Relaxed surfaces of BePd2 (I4/mmm)

Miller indices refer to the conventional cell with roughly a = 2.8 Å, c = 9.7 Å. A slab's termination, or an adsorbate's site, needn't be the most stable one. Unless it was free, the lattice is the bulk crystal's, which may come from another functional.

A (001) slab (2 Be and 4 Pd atoms), relaxed in RPBE:
6
Lattice="2.7974 0 0 0 2.7974 0 0 0 22.0929" pbc="T T F"
Pd 0 0 7.165
Be 1.399 1.399 8.551
Pd 0 0 9.99
Pd 1.399 1.399 12.103
Be 0 0 13.542
Pd 1.399 1.399 14.928

A (001) slab with C added as an adsorbate (8 Be, 1 C and 16 Pd atoms), relaxed in RPBE with the first 12 atoms held:
25
Lattice="5.5948 0 0 0 5.5948 0 0 0 22.0929" pbc="T T F"
Pd 0 0 5.915
Pd 2.797 0 5.915
Pd 0 2.797 5.915
Pd 2.797 2.797 5.915
Be 1.399 1.399 7.301
Be 4.196 1.399 7.301
Be 1.399 4.196 7.301
Be 4.196 4.196 7.301
Pd 0 0 8.74
Pd 2.797 0 8.74
Pd 0 2.797 8.74
Pd 2.797 2.797 8.74
Pd 1.398 1.398 10.871
Pd 4.197 1.398 10.871
Pd 1.398 4.197 10.871
Pd 4.197 4.197 10.871
Be 0 0 12.208
Be 2.797 2.797 12.199
Be 2.797 0 12.292
Be 0 2.797 12.292
Pd 1.398 1.398 13.756
Pd 4.196 1.398 13.756
Pd 1.398 4.196 13.756
Pd 4.196 4.196 13.756
C 0 0 14.283

A (001) slab with CH3 added as an adsorbate (8 Be, 1 C, 3 H and 16 Pd atoms), relaxed in RPBE with the first 12 atoms held:
28
Lattice="5.5948 0 0 0 5.5948 0 0 0 22.0929" pbc="T T F"
Pd 0 0 5.915
Pd 2.797 0 5.915
Pd 0 2.797 5.915
Pd 2.797 2.797 5.915
Be 1.399 1.399 7.301
Be 4.196 1.399 7.301
Be 1.399 4.196 7.301
Be 4.196 4.196 7.301
Pd 0 0 8.74
Pd 2.797 0 8.74
Pd 0 2.797 8.74
Pd 2.797 2.797 8.74
Pd 1.399 1.399 10.886
Pd 4.197 1.399 10.855
Pd 1.4 4.196 10.855
Pd 4.197 4.196 10.868
Be 0.006 0.003 12.28
Be 2.795 0.005 12.28
Be 0.006 2.794 12.28
Be 2.795 2.792 12.28
Pd 1.394 1.399 13.717
Pd 4.194 1.399 13.665
Pd 1.406 4.196 13.665
Pd 4.203 4.196 13.651
C 1.377 1.399 15.83
H 1.892 0.5 16.194
H 0.336 1.399 16.181
H 1.892 2.297 16.194

A (001) slab with CH3 added as an adsorbate (8 Be, 1 C, 3 H and 16 Pd atoms), relaxed in RPBE with the first 12 atoms held:
28
Lattice="5.5948 0 0 0 5.5948 0 0 0 22.0929" pbc="T T F"
Pd 0 0 5.915
Pd 2.797 0 5.915
Pd 0 2.797 5.915
Pd 2.797 2.797 5.915
Be 1.399 1.399 7.301
Be 4.196 1.399 7.301
Be 1.399 4.196 7.301
Be 4.196 4.196 7.301
Pd 0 0 8.74
Pd 2.797 0 8.74
Pd 0 2.797 8.74
Pd 2.797 2.797 8.74
Pd 1.4 1.409 10.87
Pd 4.196 1.401 10.856
Pd 1.4 4.186 10.87
Pd 4.196 4.194 10.856
Be 0.037 0 12.266
Be 2.759 0 12.268
Be 0 2.797 12.289
Be 2.797 2.797 12.291
Pd 4.192 1.397 13.641
Pd 4.192 4.198 13.641
Pd 1.391 1.356 13.724
Pd 1.391 4.239 13.724
C 1.357 0 15.62
H 0.346 0 16.04
H 1.913 0.88 15.992
H 1.913 4.715 15.992
